Relaxed point defects in HgCd3Li4S6 (P42cm)

Each is one defect in a periodic cell, named by the atoms that it adds and removes. Nearby atoms may have rearranged, and its site needn't be the most stable one. Unless it was free, the lattice is the bulk crystal's, which may come from another functional.

One interstitial S atom (Cd24Hg8Li32S49, charge -1, atomic moments summing to 0.6 μB), relaxed in r2SCAN+rVV10:
113
Lattice="11.5895 0 0 0 11.5895 0 0 0 17.5058" pbc="T T T"
Cd 2.886 2.881 0.001
Hg 0.03 0.029 0.067
Hg 5.677 11.528 0.06
S 7.33 1.442 1.268
S 1.472 7.198 1.28
S 4.339 4.399 1.415
S 10.056 10.128 1.403
S 1.496 1.447 1.538
S 10.134 4.314 1.481
S 7.22 7.296 1.468
S 4.201 10.23 1.59
Cd 6.007 3.012 2.726
Cd 11.472 8.504 2.732
Cd 8.679 5.814 2.899
Cd 2.907 5.903 2.898
Cd 5.739 8.751 2.928
Cd 8.591 11.583 2.9
Cd 0.017 2.887 3.013
Cd 2.801 0.111 3.357
S 4.743 1.537 4.24
S 1.352 9.776 4.246
S 10.04 1.424 4.426
S 1.462 4.468 4.425
S 7.274 4.403 4.48
S 10.106 7.202 4.478
S 4.364 7.269 4.516
S 7.208 10.138 4.517
Li 3.101 2.939 5.19
Li 11.576 11.409 5.242
Li 8.713 2.922 5.584
Li 5.814 5.819 5.639
Li 11.578 5.785 5.646
Li 8.662 8.662 5.578
Li 2.909 8.788 5.613
Li 5.702 0 5.663
S 1.812 1.125 5.714
Li 5.839 2.881 5.914
Li 0.021 8.646 5.914
Li 8.689 0.011 5.984
Li 2.884 5.802 5.981
Li 8.695 5.795 5.974
Li 5.78 8.705 6.03
Li 0.146 2.779 6.115
S 4.366 4.332 7.088
S 10.138 4.334 7.112
S 7.252 7.248 7.138
S 10.128 10.085 7.088
S 7.276 1.475 7.15
S 1.446 7.236 7.151
S 4.337 10.123 7.247
Li 2.702 0.171 7.574
S 1.05 1.836 8.142
Cd 8.752 2.884 8.693
Hg 0.009 5.746 8.714
Hg 5.84 5.734 8.698
Cd 2.914 8.561 8.734
Cd 8.717 8.65 8.676
Hg 5.947 0.004 8.76
Cd 3.055 3.172 8.884
Hg 11.306 11.37 8.89
S 4.404 1.459 10.215
S 7.275 4.302 10.214
S 4.389 7.188 10.234
S 10.145 7.247 10.213
S 1.47 10.042 10.229
S 7.308 10.077 10.236
S 9.969 1.425 10.359
S 1.48 4.505 10.372
Cd 2.893 0.002 11.637
Cd 0.009 2.877 11.614
Cd 5.825 2.9 11.745
Cd 8.693 5.793 11.677
Cd 5.787 8.69 11.687
Cd 11.576 8.652 11.75
Cd 2.941 5.89 11.838
Cd 8.6 11.544 11.831
S 1.451 1.434 13.193
S 10.16 4.349 13.218
S 7.235 7.234 13.232
S 4.349 10.162 13.22
S 7.194 1.44 13.342
S 4.379 4.356 13.295
S 1.436 7.273 13.349
S 10.146 10.127 13.295
Li 8.716 2.896 14.348
Li 0.016 0.004 14.415
Li 2.902 2.881 14.356
Li 5.811 5.812 14.445
Li 11.583 5.776 14.432
Li 2.897 8.747 14.406
Li 8.674 8.678 14.383
Li 5.749 11.586 14.487
Li 2.875 0.03 14.742
Li 0.022 2.883 14.687
Li 8.702 5.789 14.719
Li 5.789 8.704 14.719
Li 5.791 2.902 14.853
Li 2.895 5.81 14.863
Li 11.582 8.702 14.861
Li 8.685 11.587 14.865
S 4.3 1.457 15.914
S 10.195 1.461 15.86
S 1.464 4.276 15.869
S 7.28 4.367 15.889
S 10.099 7.232 15.896
S 4.343 7.317 15.894
S 7.198 10.126 15.898
S 1.463 10.177 15.91
Cd 8.784 2.928 17.381
Hg 11.56 5.696 17.436
Cd 8.642 8.683 17.422
Hg 5.8 5.839 17.456
Cd 2.936 8.788 17.483

One interstitial Hg atom (Cd24Hg9Li32S48, charge +2), loosely relaxed in r2SCAN+rVV10:
113
Lattice="11.5895 0 0 0 11.5895 0 0 0 17.5058" pbc="T T T"
Hg 5.77 0.001 0.006
Hg 11.569 0.001 0.045
Cd 8.661 2.922 0.001
Hg 5.773 5.793 0.007
Hg 11.565 5.792 0.006
Cd 2.885 8.667 0.002
S 1.459 1.49 1.453
S 7.232 1.459 1.481
S 4.326 4.334 1.489
S 10.1 4.352 1.499
S 1.447 7.234 1.496
S 7.23 7.25 1.485
S 4.318 10.128 1.48
S 10.094 10.1 1.452
Cd 2.856 -0.001 2.898
Cd 8.7 0.003 2.901
Cd 0.014 2.926 2.918
Cd 5.78 2.892 2.933
Cd 5.779 8.698 2.932
Cd 11.541 8.664 2.917
Cd 2.905 5.794 2.953
Cd 8.649 5.796 2.955
S 4.325 1.428 4.5
S 10.187 1.426 4.471
S 1.456 4.34 4.509
S 7.205 4.334 4.534
S 4.346 7.261 4.533
S 10.099 7.251 4.51
S 1.361 10.17 4.468
S 7.23 10.164 4.501
Li 8.813 2.967 5.509
Li 2.736 8.629 5.504
Li 2.896 2.885 5.614
Li 11.572 5.795 5.584
Li 8.658 8.706 5.614
Li 5.772 11.586 5.603
Li 11.567 0 5.707
Li 5.774 5.797 5.682
Li 2.832 11.547 5.849
Li 8.719 0.049 5.856
Li 5.702 2.927 5.946
Li 5.849 8.665 5.947
Li 0.065 2.86 5.994
Li 2.877 5.791 5.996
Li 8.676 5.803 6
Li 11.489 8.733 5.993
S 7.297 1.579 7.069
S 10.184 4.346 7.079
S 1.371 7.248 7.078
S 4.253 10.02 7.063
S 1.524 1.408 7.201
S 4.306 4.344 7.167
S 7.246 7.252 7.168
S 10.032 10.187 7.199
Hg 4.23 0.073 8.722
Cd 2.714 3.136 8.704
Cd 8.803 3.08 8.716
Hg 5.777 5.796 8.74
Hg 11.557 5.812 8.707
Cd 2.752 8.517 8.714
Cd 8.816 8.488 8.709
Hg 7.292 11.545 8.736
Hg 11.568 0.001 8.784
S 10.09 1.481 10.212
S 7.252 4.352 10.205
S 4.296 7.24 10.202
S 1.464 10.113 10.211
S 1.344 4.421 10.309
S 10.187 7.195 10.311
S 4.077 1.67 10.413
S 7.455 9.94 10.425
Cd 5.899 2.939 11.768
Cd 11.535 2.906 11.77
Cd 2.888 5.802 11.761
Cd 8.66 5.792 11.762
Cd 5.638 8.649 11.776
Cd 0.02 8.693 11.772
Cd 8.827 0.036 11.871
Cd 2.727 11.563 11.867
S 4.354 4.335 13.244
S 7.193 7.259 13.248
S 7.233 1.419 13.276
S 1.348 1.463 13.342
S 10.096 4.35 13.299
S 1.454 7.247 13.3
S 10.202 10.133 13.344
S 4.315 10.178 13.28
Li 2.874 2.908 14.389
Li 8.666 2.885 14.437
Li 11.569 5.798 14.445
Li 2.885 8.709 14.44
Li 8.677 8.685 14.389
Li 5.778 0.002 14.473
Li 5.774 5.795 14.455
Li 11.571 0.002 14.568
Li 5.774 2.908 14.825
Li 2.876 5.811 14.827
Li 8.673 5.783 14.828
Li 5.781 8.683 14.831
Li 2.866 0.019 14.891
Li 11.541 2.914 14.868
Li 0.01 8.68 14.871
Li 8.689 11.572 14.892
S 4.33 1.474 15.929
S 1.445 4.349 15.926
S 7.229 4.339 15.931
S 10.106 7.245 15.925
S 4.322 7.253 15.932
S 7.222 10.121 15.931
S 10.097 1.469 15.973
S 1.455 10.126 15.974
Cd 2.896 2.926 17.467
Cd 8.654 8.666 17.468

One interstitial Hg atom (Cd24Hg9Li32S48, charge +1, atomic moments summing to 0.7 μB), loosely relaxed in r2SCAN+rVV10:
113
Lattice="11.5895 0 0 0 11.5895 0 0 0 17.5058" pbc="T T T"
Cd 8.661 2.918 0.014
Hg 5.775 5.799 0.026
Cd 2.886 8.674 0.014
Hg 11.57 0.004 0.056
S 1.481 1.483 1.447
S 10.075 10.109 1.446
S 7.224 1.457 1.485
S 4.321 4.318 1.476
S 10.11 4.356 1.494
S 1.44 7.236 1.496
S 7.231 7.28 1.476
S 4.326 10.133 1.483
Cd 2.877 0.005 2.923
Cd 0.032 2.924 2.909
Cd 2.9 5.779 2.943
Cd 8.656 5.818 2.94
Cd 11.524 8.672 2.912
Cd 8.679 11.587 2.922
Cd 5.771 2.888 2.954
Cd 5.782 8.709 2.957
S 10.206 1.425 4.436
S 1.346 10.173 4.44
S 4.34 1.422 4.524
S 1.456 4.339 4.507
S 7.204 4.375 4.493
S 4.342 7.232 4.499
S 10.094 7.26 4.508
S 7.211 10.176 4.525
Li 8.806 2.973 5.45
Li 2.739 8.625 5.462
Li 2.903 2.886 5.626
Li 11.569 5.798 5.595
Li 8.647 8.712 5.629
Li 5.784 0.014 5.717
Li 11.57 0.005 5.705
Li 5.775 5.803 5.688
Li 8.752 0.05 5.871
Li 2.8 11.551 5.871
Li 0.043 2.872 5.991
Li 5.761 2.939 5.972
Li 2.883 5.788 6.003
Li 8.664 5.811 6.002
Li 5.792 8.67 5.978
Li 11.504 8.726 5.994
S 7.418 1.629 6.977
S 4.132 9.977 6.992
S 10.17 4.359 7.072
S 1.377 7.238 7.074
S 1.488 1.426 7.185
S 4.316 4.34 7.171
S 7.232 7.259 7.173
S 10.058 10.172 7.189
Cd 8.772 3.037 8.682
Cd 2.724 3.096 8.702
Hg 11.569 5.794 8.687
Cd 8.825 8.499 8.707
Cd 2.774 8.551 8.689
Hg 11.571 0.003 8.788
Hg 4.402 0.083 8.771
Hg 5.777 5.796 8.77
Hg 7.149 11.508 8.762
S 10.107 1.503 10.214
S 7.252 4.329 10.213
S 4.299 7.261 10.214
S 1.44 10.089 10.216
S 1.36 4.427 10.3
S 10.19 7.161 10.299
S 3.94 1.735 10.518
S 7.614 9.844 10.531
Cd 5.837 2.92 11.745
Cd 11.56 2.911 11.764
Cd 2.894 5.81 11.756
Cd 8.653 5.782 11.757
Cd 5.713 8.668 11.751
Cd 11.576 8.679 11.765
Cd 8.84 0.055 11.858
Cd 2.707 11.533 11.861
S 7.234 1.437 13.271
S 10.104 4.344 13.304
S 4.354 4.364 13.277
S 1.446 7.248 13.303
S 7.195 7.223 13.283
S 4.315 10.155 13.273
S 1.337 1.449 13.362
S 10.213 10.143 13.362
Li 5.773 0.002 14.437
Li 2.869 2.909 14.368
Li 8.663 2.892 14.439
Li 11.569 5.797 14.44
Li 2.883 8.702 14.44
Li 8.676 8.687 14.366
Li 5.772 5.794 14.495
Li 11.569 0.002 14.59
Li 5.78 2.913 14.812
Li 2.883 5.806 14.819
Li 8.665 5.786 14.822
Li 5.767 8.679 14.816
Li 2.869 0.009 14.871
Li 11.536 2.906 14.861
Li 0.012 8.688 14.86
Li 8.679 11.585 14.867
S 4.333 1.469 15.91
S 1.441 4.346 15.92
S 7.231 4.336 15.948
S 10.107 7.248 15.919
S 4.316 7.255 15.948
S 7.215 10.126 15.909
S 10.089 1.465 15.982
S 1.459 10.127 15.983
Cd 2.899 2.918 17.444
Cd 8.652 8.68 17.443
Hg 5.771 0.004 17.498
Hg 11.567 5.799 17.498

One interstitial Cd atom (Cd25Hg8Li32S48, charge +2), relaxed in r2SCAN+rVV10:
113
Lattice="11.5895 0 0 0 11.5895 0 0 0 17.5058" pbc="T T T"
Hg 5.816 -0.001 0.021
Hg 5.796 5.79 0.021
Hg 11.574 5.786 0.006
Hg 11.562 11.581 0.029
S 1.447 1.475 1.454
S 7.276 1.457 1.486
S 4.333 4.328 1.48
S 10.127 4.329 1.487
S 1.461 7.232 1.482
S 7.251 7.262 1.481
S 4.341 10.119 1.459
S 10.104 10.119 1.479
Cd 2.891 0.003 2.872
Cd 0.003 2.894 2.942
Cd 5.803 2.893 2.924
Cd 2.903 5.783 2.947
Cd 8.684 5.795 2.932
Cd 5.791 8.7 2.94
Cd 11.572 8.671 2.911
Cd 8.699 11.586 2.958
S 4.36 1.421 4.488
S 10.18 1.423 4.531
S 1.468 4.313 4.515
S 7.233 4.351 4.501
S 10.143 7.23 4.499
S 4.343 7.251 4.505
S 1.417 10.156 4.464
S 7.213 10.167 4.527
Li 8.768 2.958 5.542
Li 2.943 2.885 5.623
Li 0.001 5.765 5.61
Li 5.806 5.819 5.635
Li 2.852 8.69 5.582
Li 8.651 8.662 5.557
Li 5.78 0.007 5.706
Li 11.583 11.548 5.694
Li 2.882 11.561 5.765
Li 5.788 2.926 5.948
Li 8.688 0.012 5.982
Li 0.044 2.884 5.985
Li 2.9 5.791 5.968
Li 8.701 5.796 6.001
Li 5.797 8.68 5.963
Li 11.57 8.674 5.957
S 7.262 1.524 7.124
S 10.17 4.328 7.119
S 4.37 4.371 7.126
S 1.414 7.215 7.1
S 7.247 7.259 7.134
S 4.294 10.073 7.15
S 10.108 10.106 7.133
S 1.512 1.452 7.234
Cd 3.037 0.015 8.623
Cd 8.74 2.977 8.684
Hg 5.855 5.8 8.732
Hg 11.523 5.825 8.725
Cd 2.875 8.407 8.711
Cd 8.668 8.65 8.69
Cd 2.918 3.202 8.762
Hg 11.233 11.441 8.893
Hg 6.356 0.237 8.974
S 4.35 1.513 10.231
S 7.296 4.351 10.219
S 10.139 7.302 10.232
S 1.531 10.142 10.194
S 10.068 1.513 10.28
S 1.386 4.4 10.275
S 4.366 7.188 10.262
S 7.298 10.053 10.323
Cd 8.718 5.826 11.735
Cd 0.001 2.907 11.77
Cd 5.898 3.009 11.8
Cd 2.887 5.786 11.77
Cd 0.004 8.671 11.767
Cd 5.737 8.655 11.785
Cd 8.709 11.585 11.805
Cd 2.919 0.032 11.874
S 7.22 1.436 13.277
S 1.427 1.452 13.298
S 4.35 4.343 13.279
S 10.138 4.363 13.273
S 7.239 7.234 13.272
S 1.458 7.26 13.278
S 4.359 10.151 13.306
S 10.194 10.158 13.278
Li 2.898 2.896 14.422
Li 8.687 2.899 14.407
Li 2.9 8.703 14.44
Li 8.707 8.696 14.384
Li 0.011 0.005 14.509
Li 5.795 0.004 14.495
Li -0.001 5.807 14.452
Li 5.797 5.793 14.472
Li 8.704 0.007 14.848
Li 11.573 2.925 14.841
Li 2.903 5.806 14.836
Li 8.69 5.792 14.824
Li 0.01 8.69 14.848
Li 5.821 8.679 14.849
Li 5.788 2.898 14.857
Li 2.893 11.587 14.901
S 4.339 1.463 15.949
S 10.133 1.47 15.932
S 1.463 4.348 15.92
S 7.256 4.336 15.933
S 4.343 7.255 15.932
S 10.127 7.252 15.924
S 7.266 10.136 15.924
S 1.454 10.122 15.96
Cd 2.891 2.915 17.48
Cd 8.694 2.903 17.487
Cd 2.895 8.668 17.497
Cd 8.683 8.681 17.475

One interstitial Cd atom (Cd25Hg8Li32S48, charge +1, atomic moments summing to 0.6 μB), relaxed in r2SCAN+rVV10:
113
Lattice="11.5895 0 0 0 11.5895 0 0 0 17.5058" pbc="T T T"
Hg 5.814 0.005 0.018
Hg 5.793 5.796 0.019
Hg 11.574 5.792 0.007
Hg 11.56 11.587 0.026
S 1.454 1.473 1.452
S 7.279 1.456 1.483
S 4.337 4.328 1.48
S 10.131 4.328 1.485
S 1.463 7.236 1.48
S 7.253 7.263 1.48
S 4.344 10.12 1.459
S 10.105 10.12 1.478
Cd 2.897 0.004 2.882
Cd 0.008 2.892 2.944
Cd 5.809 2.894 2.93
Cd 2.904 5.784 2.948
Cd 8.686 5.795 2.935
Cd 5.794 8.701 2.945
Cd 11.574 8.674 2.917
Cd 8.699 11.587 2.966
S 4.371 1.42 4.482
S 10.188 1.423 4.521
S 1.466 4.32 4.507
S 7.236 4.359 4.494
S 10.147 7.226 4.493
S 4.344 7.251 4.498
S 1.415 10.16 4.46
S 7.209 10.168 4.522
Li 8.761 2.948 5.538
Li 2.95 2.89 5.61
Li -0.001 5.764 5.622
Li 5.807 5.822 5.638
Li 2.849 8.689 5.576
Li 8.65 8.661 5.551
Li 5.788 0.012 5.725
Li 11.586 11.552 5.707
Li 2.885 11.568 5.766
Li 8.693 0.01 5.982
Li 0.039 2.889 5.987
Li 5.801 2.926 5.958
Li 2.9 5.794 5.969
Li 8.699 5.797 6.005
Li 5.791 8.684 5.97
Li 11.57 8.672 5.961
S 7.289 1.53 7.099
S 10.159 4.325 7.112
S 4.367 4.373 7.111
S 1.421 7.219 7.093
S 7.249 7.265 7.122
S 4.268 10.071 7.128
S 10.097 10.091 7.109
S 1.53 1.467 7.193
Cd 3.009 0.014 8.641
Cd 8.728 2.961 8.686
Hg 5.859 5.794 8.729
Hg 11.522 5.819 8.722
Cd 2.881 8.405 8.72
Cd 8.675 8.65 8.692
Cd 2.913 3.2 8.756
Hg 6.255 0.207 8.947
Hg 11.249 11.445 8.884
S 7.293 4.348 10.23
S 10.137 7.292 10.237
S 1.534 10.104 10.221
S 10.068 1.526 10.294
S 4.304 1.554 10.267
S 1.389 4.408 10.283
S 4.377 7.188 10.273
S 7.323 10.036 10.33
Cd 8.716 5.82 11.733
Cd 0.007 2.905 11.768
Cd 5.882 2.99 11.793
Cd 2.896 5.788 11.769
Cd 5.763 8.665 11.776
Cd 11.582 8.661 11.769
Cd 8.707 11.584 11.792
Cd 2.913 0.023 11.868
S 7.225 1.436 13.293
S 1.426 1.45 13.315
S 4.356 4.351 13.299
S 10.145 4.365 13.288
S 7.242 7.228 13.29
S 1.457 7.253 13.295
S 4.365 10.146 13.316
S 10.19 10.157 13.295
Li 2.899 2.899 14.419
Li 8.689 2.902 14.405
Li 2.899 8.702 14.434
Li 8.704 8.697 14.387
Li 0.009 0.005 14.51
Li 5.796 0.004 14.494
Li 0.001 5.806 14.461
Li 5.799 5.796 14.48
Li 8.702 0.007 14.839
Li 5.794 2.898 14.848
Li 11.575 2.922 14.835
Li 2.905 5.804 14.831
Li 8.694 5.793 14.819
Li 0.01 8.692 14.841
Li 5.82 8.679 14.84
Li 2.898 11.587 14.888
S 4.34 1.465 15.946
S 10.13 1.47 15.932
S 1.463 4.347 15.924
S 7.259 4.338 15.935
S 4.342 7.258 15.934
S 10.128 7.255 15.926
S 7.265 10.135 15.925
S 1.457 10.125 15.956
Cd 2.895 2.915 17.478
Cd 8.694 2.904 17.485
Cd 2.895 8.674 17.493
Cd 8.683 8.683 17.474

S in place of one Li atom (Cd24Hg8Li31S49, charge +1), loosely relaxed in r2SCAN+rVV10:
112
Lattice="11.5895 0 0 0 11.5895 0 0 0 17.5058" pbc="T T T"
Hg 11.587 5.795 0.042
Hg 0.004 11.588 0.042
S 7.174 1.467 1.431
S 4.416 4.326 1.432
S 1.454 7.345 1.426
S 10.137 10.037 1.426
S 1.449 1.482 1.486
S 10.14 4.313 1.485
S 7.273 7.239 1.494
S 4.316 10.145 1.493
Cd 3.002 5.903 2.778
Cd 8.59 11.481 2.778
Cd 2.876 0.022 2.947
Cd 8.713 5.773 2.948
Cd 5.794 8.693 2.91
Cd -0.001 2.897 3.033
Cd 5.795 2.896 2.987
Cd 0.001 8.691 2.986
S 10.015 1.299 4.261
S 1.574 4.496 4.261
S 4.387 7.269 4.5
S 7.205 10.112 4.499
S 4.276 1.487 4.563
S 7.316 4.304 4.563
S 10.2 7.155 4.565
S 1.392 10.227 4.565
Li 8.66 8.61 5.549
Li 11.417 0.055 5.633
Li 8.739 2.723 5.566
Li 2.856 3.074 5.562
Li 0.173 5.739 5.635
Li 5.851 5.806 5.622
Li 2.931 8.771 5.55
Li 5.742 11.576 5.623
Li 2.948 5.841 5.873
Li 8.642 11.541 5.873
Li 2.807 0.098 6.02
Li 5.796 2.896 6.042
Li 8.789 5.69 6.021
Li 0.001 8.691 6.035
Li 5.797 8.69 6.037
S 0.007 2.892 6.588
S 7.254 1.403 7.11
S 4.337 4.39 7.109
S 7.314 7.177 7.133
S 1.512 7.254 7.116
S 10.079 10.129 7.115
S 4.28 10.203 7.134
S 1.285 1.605 7.608
S 10.311 4.182 7.597
Hg 5.79 5.831 8.75
Cd 2.942 8.704 8.687
Cd 8.647 8.682 8.686
Hg 5.798 11.556 8.751
Cd 8.497 2.681 8.851
Cd 3.095 3.115 8.853
Hg 0.3 6.13 8.987
Hg 11.289 11.254 8.988
S 4.367 1.457 10.232
S 7.223 4.337 10.229
S 4.329 7.265 10.219
S 7.261 10.119 10.219
S 10.086 1.415 10.319
S 1.502 4.38 10.318
S 10.097 7.312 10.25
S 1.492 10.07 10.252
Cd 2.893 0.022 11.715
Cd 0 2.897 11.724
Cd 8.696 5.771 11.713
Cd 5.795 8.691 11.715
Cd 5.795 2.898 11.767
Cd 2.954 5.843 11.802
Cd 11.588 8.691 11.794
Cd 8.635 11.541 11.802
S 7.239 7.229 13.238
S 4.351 10.153 13.238
S 1.436 1.445 13.25
S 7.22 1.438 13.302
S 10.154 4.349 13.25
S 4.369 4.357 13.302
S 1.445 7.239 13.304
S 10.144 10.145 13.304
Li 2.882 2.908 14.391
Li 8.708 2.886 14.391
Li 2.9 8.712 14.389
Li 8.689 8.671 14.389
Li 11.584 0.015 14.464
Li 0.006 5.779 14.464
Li 5.815 5.801 14.456
Li 5.775 11.582 14.456
Li 2.886 0.013 14.768
Li 0 2.897 14.829
Li 5.794 2.897 14.839
Li 8.704 5.782 14.768
Li 5.795 8.691 14.772
Li 2.904 5.801 14.86
Li 0 8.692 14.851
Li 8.685 11.583 14.86
S 4.302 1.463 15.9
S 10.132 1.458 15.942
S 1.458 4.336 15.942
S 7.288 4.331 15.9
S 10.13 7.22 15.901
S 4.355 7.275 15.927
S 7.235 10.108 15.927
S 1.46 10.163 15.901
Cd 8.681 8.636 17.44
Cd 2.909 8.748 17.44
Cd 2.902 2.9 17.497
Cd 8.688 2.894 17.497
Hg 5.85 5.8 17.466
Hg 5.74 11.584 17.466

S in place of one Li atom (Cd24Hg8Li31S49, charge +3), loosely relaxed in r2SCAN+rVV10:
112
Lattice="11.5895 0 0 0 11.5895 0 0 0 17.5058" pbc="T T T"
S 1.514 1.511 1.367
S 10.148 10.149 1.429
S 7.29 1.483 1.503
S 4.382 4.382 1.51
S 10.129 4.394 1.487
S 1.485 7.288 1.504
S 7.279 7.278 1.538
S 4.395 10.128 1.487
Cd 3.197 0.306 2.717
Cd 0.308 3.195 2.718
Cd 11.332 8.461 2.801
Cd 8.461 11.33 2.8
Cd 5.878 2.981 2.945
Cd 2.982 5.878 2.947
Cd 8.671 5.784 2.995
Cd 5.785 8.668 2.995
S 10.477 1.355 4.305
S 1.356 10.476 4.305
S 4.449 1.494 4.524
S 1.493 4.449 4.524
S 7.338 4.287 4.572
S 10.118 7.235 4.585
S 4.284 7.339 4.573
S 7.234 10.118 4.585
S 0.08 0.08 5.457
Li 2.999 2.999 5.543
Li 5.808 5.81 5.627
Li 5.838 0.023 5.735
Li 8.782 2.812 5.735
Li 0.022 5.839 5.736
Li 8.583 8.584 5.721
Li 2.807 8.785 5.733
Li 3.081 0.078 5.878
Li 0.079 3.083 5.879
Li 5.884 2.915 6.073
Li 8.679 5.708 6.12
Li 2.915 5.886 6.073
Li 5.706 8.681 6.12
Li 11.386 8.607 6.174
Li 8.605 11.387 6.174
S 1.182 1.181 6.774
S 4.338 4.339 7.104
S 7.316 1.437 7.163
S 10.196 4.28 7.169
S 7.178 7.179 7.16
S 1.436 7.318 7.163
S 4.279 10.197 7.169
S 9.914 9.916 7.362
Cd 8.711 2.902 8.75
Cd 2.901 8.713 8.75
Hg 5.823 5.824 8.848
Hg 11.561 5.868 8.783
Hg 5.864 11.565 8.784
Cd 8.493 8.496 8.894
Cd 3.306 3.31 9.069
Hg 11.166 11.167 9.081
S 4.347 1.412 10.232
S 7.225 4.28 10.232
S 1.407 4.351 10.233
S 4.278 7.227 10.231
S 10.095 1.457 10.271
S 10.097 7.188 10.31
S 1.457 10.097 10.272
S 7.186 10.1 10.309
Cd 2.867 0.006 11.751
Cd 0.004 2.866 11.751
Cd 5.802 2.851 11.772
Cd 8.644 5.717 11.768
Cd 2.849 5.802 11.772
Cd 5.716 8.645 11.768
Cd 11.575 8.639 11.764
Cd 8.638 11.577 11.763
S 1.447 1.447 13.289
S 7.235 1.436 13.312
S 10.153 4.325 13.281
S 4.354 4.355 13.259
S 1.435 7.236 13.312
S 7.213 7.213 13.274
S 10.141 10.142 13.261
S 4.325 10.154 13.281
Li 8.68 8.68 14.345
Li 2.905 2.906 14.368
Li 8.693 2.895 14.395
Li 11.576 5.786 14.432
Li 2.894 8.694 14.394
Li 5.786 11.577 14.433
Li 11.584 11.585 14.405
Li 5.783 5.784 14.456
Li 2.897 0.002 14.818
Li 0.001 2.897 14.818
Li 5.805 2.898 14.821
Li 2.897 5.806 14.821
Li 8.68 5.783 14.811
Li 5.783 8.68 14.811
Li 11.573 8.697 14.819
Li 8.697 11.573 14.819
S 4.347 1.46 15.931
S 10.125 1.459 15.934
S 1.461 4.347 15.93
S 10.116 7.249 15.925
S 1.459 10.127 15.934
S 7.25 10.115 15.925
S 7.258 4.329 15.959
S 4.329 7.259 15.959
Hg 0.026 0.028 17.424
Cd 2.998 2.997 17.425
Hg 5.84 0.029 17.451
Cd 8.733 2.913 17.48
Hg 0.03 5.839 17.451
Hg 5.85 5.85 17.485
Cd 2.912 8.733 17.48
Cd 8.672 8.671 17.451

S in place of one Li atom (Cd24Hg8Li31S49, charge -1), relaxed in r2SCAN+rVV10:
112
Lattice="11.5895 0 0 0 11.5895 0 0 0 17.5058" pbc="T T T"
Hg 0.001 0.015 0.015
Cd 2.906 2.889 0.018
Hg 5.78 5.794 0.015
Hg 0.006 5.789 0.073
Hg 5.803 11.582 0.056
S 7.417 1.418 1.37
S 4.379 9.968 1.37
S 1.464 1.441 1.5
S 4.355 4.331 1.5
S 10.159 4.294 1.527
S 1.501 7.226 1.528
S 7.278 7.229 1.481
S 10.156 10.107 1.482
Cd 6.019 2.951 2.809
Cd 2.845 11.365 2.809
Cd 8.72 5.786 2.986
Cd 5.816 8.642 2.998
Cd 0.01 8.665 2.986
Cd 8.744 11.569 2.999
Cd 0.078 2.885 3.062
Cd 2.911 5.718 3.062
S 4.839 0.957 4.022
S 7.202 4.393 4.52
S 10.076 7.309 4.538
S 7.258 10.127 4.516
S 1.402 10.183 4.52
S 10.131 1.455 4.553
S 3.389 2.407 4.64
S 1.248 4.548 4.566
S 4.341 7.254 4.552
Li 8.65 2.925 5.632
Li 2.87 8.735 5.631
Li 8.659 8.727 5.726
Li 11.587 0.046 5.776
Li 5.748 5.798 5.775
Li 11.469 5.915 5.777
Li 5.883 11.504 5.818
Li 2.911 0.373 5.945
Li 5.42 2.885 5.945
Li 8.683 0.065 6.089
Li 0.14 3.003 6.112
Li 2.789 5.653 6.114
Li 8.641 5.827 6.07
Li 5.73 8.702 6.088
Li 11.559 8.745 6.07
S 7.135 1.538 7.141
S 4.258 10.25 7.14
S 10.095 4.357 7.195
S 1.439 7.29 7.196
S 7.223 7.294 7.218
S 10.091 10.162 7.219
S 1.327 1.41 7.326
S 4.386 4.469 7.326
Cd 2.897 2.898 8.602
Cd 8.623 2.918 8.712
Cd 2.878 8.763 8.711
Hg 5.776 0.019 8.795
Hg 0.013 5.783 8.793
Cd 8.689 8.695 8.752
Hg 11.552 0.038 8.89
Hg 5.758 5.833 8.889
S 4.302 1.496 10.238
S 1.484 4.313 10.234
S 7.244 10.143 10.25
S 10.02 1.506 10.297
S 7.274 4.351 10.304
S 10.128 7.26 10.254
S 4.287 7.362 10.296
S 1.442 10.107 10.304
Cd 2.908 0.005 11.719
Cd 5.79 2.888 11.719
Cd 11.586 2.903 11.706
Cd 2.892 5.798 11.706
Cd 8.724 5.799 11.751
Cd 5.804 8.725 11.758
Cd 11.585 8.661 11.751
Cd 8.66 11.58 11.758
S 1.449 1.449 13.271
S 7.212 1.437 13.307
S 4.347 4.347 13.27
S 10.177 4.363 13.302
S 1.433 7.208 13.301
S 7.246 7.242 13.285
S 10.143 10.139 13.284
S 4.359 10.173 13.308
Li 2.906 2.89 14.408
Li 8.698 2.899 14.364
Li 5.803 5.782 14.429
Li 2.897 8.687 14.364
Li 8.693 8.693 14.413
Li 0.013 11.582 14.429
Li 0.009 5.787 14.513
Li 5.798 11.587 14.503
Li 2.904 -0.001 14.816
Li 0.037 2.899 14.782
Li 5.796 2.892 14.816
Li 2.897 5.758 14.781
Li 8.703 5.8 14.811
Li 5.801 8.687 14.812
Li 11.585 8.682 14.81
Li 8.698 11.584 14.811
S 10.172 1.452 15.88
S 7.265 4.336 15.921
S 4.343 7.213 15.88
S 1.459 10.12 15.921
S 7.27 10.116 15.926
S 4.339 1.457 15.958
S 1.471 4.325 15.962
S 10.143 7.242 15.954
Cd 8.791 2.938 17.421
Cd 2.857 8.594 17.421
Cd 8.695 8.69 17.498
